Relaxed point defects in Sc6IrO12 (R-3)

Each is one defect in a periodic cell, named by the atoms that it adds and removes. Nearby atoms may have rearranged, and its site needn't be the most stable one. Unless it was free, the lattice is the bulk crystal's, which may come from another functional.

One O vacancy (Ir6O71Sc36, net moment 1.9 μB), relaxed in r2SCAN:
113
Lattice="9.2368 0 0 -4.6184 -7.9993 -8.7214 -13.8552 -7.9993 -26.1643" pbc="T T T"
O -14.926 -14.654 -32.949
Ir -13.753 -13.318 -31.96
Sc -16.773 -14.28 -31.882
O -15.436 -12.988 -30.984
O -10.18 -12.106 -30.149
O -8.159 -14.44 -29.82
Ir -9.245 -10.693 -29.086
Sc -9.962 -13.879 -29.044
Sc -6.792 -13.031 -28.903
Sc -12.563 -11.598 -28.865
O -11.954 -13.511 -28.494
O -14.636 -11.597 -28.534
O -8.652 -12.316 -28.067
O -10.876 -10.488 -28.086
O -5.62 -9.286 -27.196
O -6.514 -13.142 -26.719
O -12.757 -11.789 -26.695
Sc -5.475 -11.357 -26.405
Ir -13.846 -8.021 -26.167
Sc -8.412 -12.694 -25.956
Sc -11.388 -10.406 -25.964
Sc -7.926 -8.971 -25.997
O -10.365 -12.2 -25.63
O -7.354 -10.889 -25.624
O -10.005 -8.948 -25.647
O -13.222 -9.513 -25.145
O -6.2 -7.852 -25.103
O -5.223 -11.803 -24.277
O -8.479 -12.414 -23.797
O -11.164 -10.495 -23.815
O -8.139 -9.142 -23.795
Sc -10.552 -12.401 -23.493
Sc -7.082 -10.973 -23.495
Sc -10.113 -8.725 -23.521
Sc -6.898 -7.762 -23.114
Sc -3.822 -10.032 -23.04
O -5.772 -9.527 -22.733
O -11.986 -8.253 -22.747
O -3.64 -12.058 -22.2
O -8.654 -6.855 -22.209
O -7.634 -10.865 -21.404
O -9.901 -9.198 -21.424
O -6.386 -7.62 -21.05
O -3.881 -9.735 -20.894
Sc -5.962 -9.656 -20.588
Sc -2.497 -8.281 -20.62
Ir -9.239 -10.656 -20.373
Sc -8.363 -7.275 -20.131
O -10.368 -6.872 -19.862
O -8.183 -9.324 -19.401
O -1.619 -10.421 -19.337
O -5.65 -9.264 -18.458
O -3.036 -8.19 -18.492
O -5.262 -6.47 -18.372
O -8.458 -7.082 -17.993
Sc -1.3 -7.059 -17.714
Sc -7.132 -5.581 -17.64
Ir -4.625 -8.016 -17.395
Sc -2.147 -10.346 -17.251
Sc -7.922 -8.967 -17.213
O -0.755 -8.907 -16.927
O -4.002 -9.515 -16.407
O -6.236 -7.828 -16.368
O -3.629 -6.731 -16.38
O -0.986 -6.597 -15.591
O -7.632 -5.543 -15.56
O 1.111 -9.168 -15.058
Sc -0.81 -8.605 -14.729
Ir -0.01 -5.331 -14.531
Sc -6.779 -7.761 -14.29
Sc -3.335 -6.267 -14.273
O -5.76 -9.584 -13.991
O -2.731 -8.178 -13.982
O -5.41 -6.272 -13.99
O 0.595 -6.853 -13.521
O -1.625 -5.104 -13.504
O -5.598 -3.969 -12.659
O -0.609 -9.09 -12.638
O 2.713 -7.799 -12.172
O -3.509 -6.441 -12.146
Sc -2.448 -8.275 -11.855
Sc -5.48 -6.016 -11.85
Sc 0.803 -7.366 -11.4
Sc -2.158 -5.05 -11.378
Sc 1.277 -3.608 -11.38
O -1.126 -6.842 -11.06
O 1.885 -5.531 -11.072
O -0.809 -3.549 -11.081
O -3.99 -4.119 -10.577
O -3.001 -8.215 -9.75
O 3.999 -6.463 -9.713
O 1.106 -3.79 -9.251
O 0.779 -7.057 -9.213
O -1.916 -5.13 -9.241
Sc -1.301 -7.048 -8.92
Sc 2.158 -5.589 -8.928
Sc -0.863 -3.34 -8.945
Sc -3.834 -4.694 -8.489
O 3.478 -4.132 -8.187
O -2.748 -2.912 -8.124
O -3.636 -6.73 -7.679
O -0.521 -3.85 -6.857
O 1.905 -5.717 -6.661
O 2.735 -2.374 -6.378
O 5.314 -4.543 -6.291
Sc 3.241 -4.209 -6.012
Sc -2.473 -3.016 -5.996
Sc 0.831 -1.977 -5.555
O 1.164 -3.978 -4.824
O 6.242 -2.922 -3.906
O 0.748 -1.714 -3.435
Sc -1.348 -1.727 -3.123
O 5.627 -1.357 -1.886
